Relaxed structures from a DFT study of Hf(HI)(NH)I2 adsorbed on Hf/N-terminated HfN(100)

They can include metastable forms and reference structures, such as a clean host or a free molecule. Learned potentials proposed many of the starting structures, and made any amorphous part.

A slab (H2Hf41I3N41), relaxed in rev-vdW-DF2 with the first 40 atoms held:
87
Lattice="10.1277 0 0 0 10.1277 0 0 0 25" pbc="T T F"
N 0.01 0 6
Hf 5.074 0 6
N 3.048 1.013 6
Hf 8.112 1.013 6
Hf 1.023 2.026 6
N 6.087 2.026 6
Hf 4.061 3.038 6
N 9.125 3.038 6
N 2.035 4.051 6
Hf 7.099 4.051 6
Hf 0.01 5.064 6
N 5.074 5.064 6
Hf 3.048 6.077 6
N 8.112 6.077 6
N 1.023 7.089 6
Hf 6.087 7.089 6
N 4.061 8.102 6
Hf 9.125 8.102 6
Hf 2.035 9.115 6
N 7.099 9.115 6
Hf 0.01 0 8.265
N 5.074 0 8.265
Hf 3.048 1.013 8.265
N 8.112 1.013 8.265
N 1.023 2.026 8.265
Hf 6.087 2.026 8.265
N 4.061 3.038 8.265
Hf 9.125 3.038 8.265
Hf 2.035 4.051 8.265
N 7.099 4.051 8.265
N 0.01 5.064 8.265
Hf 5.074 5.064 8.265
N 3.048 6.077 8.265
Hf 8.112 6.077 8.265
Hf 1.023 7.089 8.265
N 6.087 7.089 8.265
Hf 4.061 8.102 8.265
N 9.125 8.102 8.265
N 2.035 9.115 8.265
Hf 7.099 9.115 8.265
Hf 5.066 0.035 10.522
Hf 8.098 1.028 10.52
Hf 1.056 2.044 10.519
Hf 7.07 4.045 10.518
Hf 0.032 5.049 10.52
Hf 3.056 6.042 10.517
Hf 6.078 7.082 10.517
Hf 9.124 8.103 10.508
Hf 2.05 9.13 10.514
N 0.009 0.008 10.566
N 3.051 1.018 10.567
N 6.083 2.033 10.569
N 9.127 3.04 10.569
N 2.031 4.052 10.571
N 5.068 5.059 10.573
N 8.116 6.073 10.565
N 1.028 7.091 10.56
N 4.063 8.102 10.572
N 7.095 9.12 10.561
Hf 4.054 3.042 10.667
Hf 9.111 3.037 12.711
Hf 8.125 6.088 12.706
Hf 1.021 7.107 12.697
Hf 4.065 8.108 12.713
Hf 7.103 9.114 12.705
Hf 0.007 10.126 12.703
Hf 3.035 0.946 12.812
N 8.151 0.997 12.778
N 1.002 2.017 12.77
Hf 6.144 2.013 12.832
N 7.128 4.071 12.779
Hf 5.123 5.125 12.81
N 10.117 5.079 12.827
N 3.037 6.115 12.757
N 6.099 7.114 12.832
N 9.126 8.108 12.84
N 2.024 9.085 12.786
N 5.092 10.117 12.793
N 4.046 3.041 12.949
Hf 1.982 4.087 12.95
N 2.203 4.018 15.043
Hf 4.033 3.262 15.091
H 1.502 4.253 15.75
I 2.889 0.618 15.763
I 6.651 1.929 15.766
I 5.175 5.677 16.139
H 5.072 5.935 17.983

A slab (H2Hf41I3N41), relaxed in rev-vdW-DF2 with the first 40 atoms held:
87
Lattice="10.1277 0 0 0 10.1277 0 0 0 25" pbc="T T F"
N 0.01 0 6
Hf 5.074 0 6
N 3.048 1.013 6
Hf 8.112 1.013 6
Hf 1.023 2.026 6
N 6.087 2.026 6
Hf 4.061 3.038 6
N 9.125 3.038 6
N 2.035 4.051 6
Hf 7.099 4.051 6
Hf 0.01 5.064 6
N 5.074 5.064 6
Hf 3.048 6.077 6
N 8.112 6.077 6
N 1.023 7.089 6
Hf 6.087 7.089 6
N 4.061 8.102 6
Hf 9.125 8.102 6
Hf 2.035 9.115 6
N 7.099 9.115 6
Hf 0.01 0 8.265
N 5.074 0 8.265
Hf 3.048 1.013 8.265
N 8.112 1.013 8.265
N 1.023 2.026 8.265
Hf 6.087 2.026 8.265
N 4.061 3.038 8.265
Hf 9.125 3.038 8.265
Hf 2.035 4.051 8.265
N 7.099 4.051 8.265
N 0.01 5.064 8.265
Hf 5.074 5.064 8.265
N 3.048 6.077 8.265
Hf 8.112 6.077 8.265
Hf 1.023 7.089 8.265
N 6.087 7.089 8.265
Hf 4.061 8.102 8.265
N 9.125 8.102 8.265
N 2.035 9.115 8.265
Hf 7.099 9.115 8.265
Hf 8.079 0.995 10.519
Hf 1.036 2.01 10.52
Hf 4.069 3.004 10.522
Hf 7.085 4.036 10.514
Hf 0.011 5.063 10.508
Hf 3.057 6.085 10.517
Hf 6.079 7.125 10.517
Hf 9.103 8.117 10.52
Hf 2.064 9.121 10.518
N 3.052 1.005 10.569
N 6.084 2.02 10.566
N 9.126 3.03 10.566
N 2.04 4.046 10.561
N 5.072 5.064 10.572
N 8.106 6.075 10.56
N 1.019 7.093 10.565
N 4.067 8.108 10.573
N 7.104 9.114 10.571
N 0.007 10.126 10.569
Hf 5.081 10.124 10.668
Hf 0.024 0.002 12.711
Hf 9.128 3.04 12.703
Hf 2.032 4.053 12.705
Hf 5.07 5.058 12.713
Hf 8.114 6.059 12.697
Hf 1.01 7.078 12.706
Hf 2.991 1.025 12.832
N 8.133 1.022 12.77
N 0.984 2.041 12.778
Hf 6.1 2.092 12.812
N 4.043 3.049 12.793
N 7.111 4.081 12.786
N 0.009 5.058 12.839
N 3.036 6.052 12.832
N 6.098 7.051 12.756
Hf 4.012 8.041 12.81
N 9.145 8.087 12.827
N 2.007 9.095 12.779
N 5.089 10.125 12.949
Hf 7.153 9.079 12.95
N 6.931 9.147 15.042
Hf 5.102 9.904 15.09
H 7.628 8.904 15.75
I 2.483 1.107 15.766
I 6.244 2.422 15.763
I 3.963 7.488 16.142
H 4.073 7.234 17.984

A slab (H2Hf41I3N41), relaxed in rev-vdW-DF2 with the first 40 atoms held:
87
Lattice="10.1277 0 0 0 10.1277 0 0 0 25" pbc="T T F"
N 0.01 0 6
Hf 5.074 0 6
N 3.048 1.013 6
Hf 8.112 1.013 6
Hf 1.023 2.026 6
N 6.087 2.026 6
Hf 4.061 3.038 6
N 9.125 3.038 6
N 2.035 4.051 6
Hf 7.099 4.051 6
Hf 0.01 5.064 6
N 5.074 5.064 6
Hf 3.048 6.077 6
N 8.112 6.077 6
N 1.023 7.089 6
Hf 6.087 7.089 6
N 4.061 8.102 6
Hf 9.125 8.102 6
Hf 2.035 9.115 6
N 7.099 9.115 6
Hf 0.01 0 8.265
N 5.074 0 8.265
Hf 3.048 1.013 8.265
N 8.112 1.013 8.265
N 1.023 2.026 8.265
Hf 6.087 2.026 8.265
N 4.061 3.038 8.265
Hf 9.125 3.038 8.265
Hf 2.035 4.051 8.265
N 7.099 4.051 8.265
N 0.01 5.064 8.265
Hf 5.074 5.064 8.265
N 3.048 6.077 8.265
Hf 8.112 6.077 8.265
Hf 1.023 7.089 8.265
N 6.087 7.089 8.265
Hf 4.061 8.102 8.265
N 9.125 8.102 8.265
N 2.035 9.115 8.265
Hf 7.099 9.115 8.265
Hf 5.107 0.014 10.517
Hf 0.989 2.016 10.523
Hf 4.079 3.022 10.523
Hf 7.102 4.012 10.519
Hf 0 5.047 10.517
Hf 3.05 6.073 10.509
Hf 6.097 7.096 10.516
Hf 9.113 8.132 10.517
Hf 2.018 9.128 10.515
N 0.004 0.003 10.568
N 3.045 1.012 10.566
N 6.08 2.024 10.572
N 9.118 3.036 10.566
N 2.038 4.046 10.565
N 5.08 5.058 10.561
N 8.114 6.07 10.572
N 1.017 7.087 10.564
N 4.058 8.11 10.567
N 7.103 9.123 10.574
Hf 8.106 1.017 10.668
Hf 3.033 1.004 12.705
Hf 2.039 4.053 12.707
Hf 5.067 5.079 12.7
Hf 8.115 6.069 12.712
Hf 1.023 7.085 12.708
Hf 4.053 8.095 12.704
N 1.04 2.027 12.794
N 4.036 3.046 12.827
Hf 9.17 3.091 12.812
N 7.088 4.067 12.768
N 0.023 5.093 12.789
N 3.045 6.075 12.841
N 6.078 7.064 12.831
N 9.134 8.07 12.778
Hf 7.081 9.039 12.811
N 2.073 9.099 12.775
Hf 0.053 10.09 12.832
N 5.036 10.108 12.757
N 8.099 1.022 12.949
Hf 6.024 2.043 12.952
N 6.21 1.9 15.042
Hf 7.922 0.903 15.09
H 5.581 2.28 15.754
I 9.333 3.416 15.763
I 0.436 9.748 15.764
I 6.693 8.662 16.145
H 6.415 8.59 17.987

A slab (H2Hf41I3N41, net moment 0.7 μB), relaxed in rev-vdW-DF2 with the first 40 atoms held:
87
Lattice="10.1277 0 0 0 10.1277 0 0 0 25" pbc="T T F"
N 0.01 0 6
Hf 5.074 0 6
N 3.048 1.013 6
Hf 8.112 1.013 6
Hf 1.023 2.026 6
N 6.087 2.026 6
Hf 4.061 3.038 6
N 9.125 3.038 6
N 2.035 4.051 6
Hf 7.099 4.051 6
Hf 0.01 5.064 6
N 5.074 5.064 6
Hf 3.048 6.077 6
N 8.112 6.077 6
N 1.023 7.089 6
Hf 6.087 7.089 6
N 4.061 8.102 6
Hf 9.125 8.102 6
Hf 2.035 9.115 6
N 7.099 9.115 6
Hf 0.01 0 8.265
N 5.074 0 8.265
Hf 3.048 1.013 8.265
N 8.112 1.013 8.265
N 1.023 2.026 8.265
Hf 6.087 2.026 8.265
N 4.061 3.038 8.265
Hf 9.125 3.038 8.265
Hf 2.035 4.051 8.265
N 7.099 4.051 8.265
N 0.01 5.064 8.265
Hf 5.074 5.064 8.265
N 3.048 6.077 8.265
Hf 8.112 6.077 8.265
Hf 1.023 7.089 8.265
N 6.087 7.089 8.265
Hf 4.061 8.102 8.265
N 9.125 8.102 8.265
N 2.035 9.115 8.265
Hf 7.099 9.115 8.265
Hf 5.058 0.012 10.514
Hf 8.143 1.026 10.514
Hf 4.029 3.029 10.524
Hf 7.119 4.038 10.522
Hf 0.015 5.027 10.521
Hf 3.036 6.058 10.518
Hf 6.089 7.088 10.511
Hf 9.133 8.108 10.518
Hf 2.025 9.143 10.517
N 0.013 0.007 10.578
N 3.04 1.017 10.567
N 6.085 2.026 10.564
N 9.118 3.037 10.568
N 2.031 4.049 10.559
N 5.076 5.059 10.566
N 8.118 6.071 10.562
N 1.024 7.084 10.568
N 4.055 8.097 10.562
N 7.097 9.124 10.563
Hf 1.017 2.036 10.672
Hf 6.078 2.019 12.7
Hf 5.08 5.068 12.708
Hf 8.106 6.094 12.704
Hf 1.026 7.081 12.707
Hf 4.061 8.099 12.706
Hf 7.087 9.105 12.7
Hf 3.09 0.976 12.82
N 8.081 0.989 12.761
N 4.084 3.04 12.799
Hf 2.082 4.103 12.814
N 7.076 4.059 12.828
N 0.001 5.084 12.779
N 3.064 6.114 12.785
N 6.082 7.087 12.843
N 9.118 8.085 12.85
N 2.04 9.085 12.78
N 5.111 10.114 12.781
Hf 10.117 10.052 12.806
N 1.008 2.041 12.916
Hf 9.072 3.061 12.937
Hf 0.894 1.989 15.046
N 9.235 2.844 15.04
H 8.561 3.16 15.741
I 3.397 0.496 15.788
I 2.336 4.437 15.779
I 0.239 0.792 17.801
H 8.808 1.264 18.034

A slab (H2Hf41I3N41), relaxed in rev-vdW-DF2 with the first 40 atoms held:
87
Lattice="10.1277 0 0 0 10.1277 0 0 0 25" pbc="T T F"
N 0.01 0 6
Hf 5.074 0 6
N 3.048 1.013 6
Hf 8.112 1.013 6
Hf 1.023 2.026 6
N 6.087 2.026 6
Hf 4.061 3.038 6
N 9.125 3.038 6
N 2.035 4.051 6
Hf 7.099 4.051 6
Hf 0.01 5.064 6
N 5.074 5.064 6
Hf 3.048 6.077 6
N 8.112 6.077 6
N 1.023 7.089 6
Hf 6.087 7.089 6
N 4.061 8.102 6
Hf 9.125 8.102 6
Hf 2.035 9.115 6
N 7.099 9.115 6
Hf 0.01 0 8.265
N 5.074 0 8.265
Hf 3.048 1.013 8.265
N 8.112 1.013 8.265
N 1.023 2.026 8.265
Hf 6.087 2.026 8.265
N 4.061 3.038 8.265
Hf 9.125 3.038 8.265
Hf 2.035 4.051 8.265
N 7.099 4.051 8.265
N 0.01 5.064 8.265
Hf 5.074 5.064 8.265
N 3.048 6.077 8.265
Hf 8.112 6.077 8.265
Hf 1.023 7.089 8.265
N 6.087 7.089 8.265
Hf 4.061 8.102 8.265
N 9.125 8.102 8.265
N 2.035 9.115 8.265
Hf 7.099 9.115 8.265
Hf 8.12 1.004 10.517
Hf 1.028 1.997 10.518
Hf 4.045 3.025 10.52
Hf 7.099 4.051 10.508
Hf 0.025 5.086 10.52
Hf 3.03 6.11 10.519
Hf 6.072 7.104 10.514
Hf 9.16 8.11 10.517
Hf 5.039 10.12 10.522
N 3.041 1.009 10.569
N 6.081 2.021 10.561
N 9.129 3.042 10.565
N 2.033 4.054 10.569
N 5.066 5.063 10.566
N 8.11 6.082 10.56
N 1.022 7.085 10.571
N 4.056 8.105 10.566
N 7.1 9.117 10.572
N 0.015 10.122 10.573
Hf 2.032 9.108 10.667
Hf 6.088 2.03 12.705
Hf 9.113 3.052 12.706
Hf 2.037 4.037 12.711
Hf 5.076 5.061 12.703
Hf 8.095 6.075 12.697
Hf 7.093 9.119 12.713
N 5.084 0.018 12.793
Hf 10.076 0.049 12.811
N 8.087 1.025 12.833
Hf 3.061 1.07 12.833
N 1.003 2.054 12.78
N 4.077 3.077 12.778
N 7.093 4.053 12.839
N 10.122 5.044 12.827
N 3.057 6.056 12.77
N 6.116 7.078 12.786
Hf 4.128 8.089 12.812
N 9.086 8.091 12.756
N 2.033 9.1 12.948
Hf 0.987 7.036 12.95
N 1.057 7.257 15.042
Hf 1.812 9.088 15.09
I 3.147 1.576 15.767
H 0.821 6.558 15.751
I 4.456 7.942 15.763
I 9.527 0.106 16.143
H 9.274 0.014 17.985
